Relaxed surfaces of AlSb (F-43m)

Miller indices refer to the conventional cell with roughly a = 6.1 Å. A slab's termination, or an adsorbate's site, needn't be the most stable one. Unless it was free, the lattice is the bulk crystal's, which may come from another functional.

A (110) slab (4 Al and 4 Sb atoms), relaxed in r2SCAN+rVV10:
8
Lattice="4.3546 0 0 0 6.1584 0 0 0 20.812" pbc="T T F"
Sb 2.177 1.571 6.86
Al 0 0.323 7.699
Al 2.177 2.894 9.186
Sb 0 4.452 9.385
Sb 2.177 1.373 11.427
Al 0 5.973 11.626
Al 2.177 3.402 13.113
Sb 0 4.65 13.952

A (110) slab (8 Al and 8 Sb atoms), relaxed in r2SCAN+rVV10 with the first 8 atoms held:
16
Lattice="4.3546 6.1584 0 -4.3546 6.1584 0 0 0 20.812" pbc="T T F"
Sb -2.177 7.729 5.61
Sb 2.177 7.729 5.61
Al 0 0.323 6.449
Al 0 6.481 6.449
Al -2.177 9.052 7.936
Al 2.177 9.052 7.936
Sb 0 4.452 8.135
Sb 0 10.61 8.135
Sb -2.178 7.534 10.18
Sb 2.176 7.534 10.18
Al -0.001 5.974 10.378
Al -0.001 12.131 10.38
Al -2.175 3.402 11.871
Al 2.176 3.403 11.872
Sb 0 4.657 12.711
Sb 0 10.811 12.71
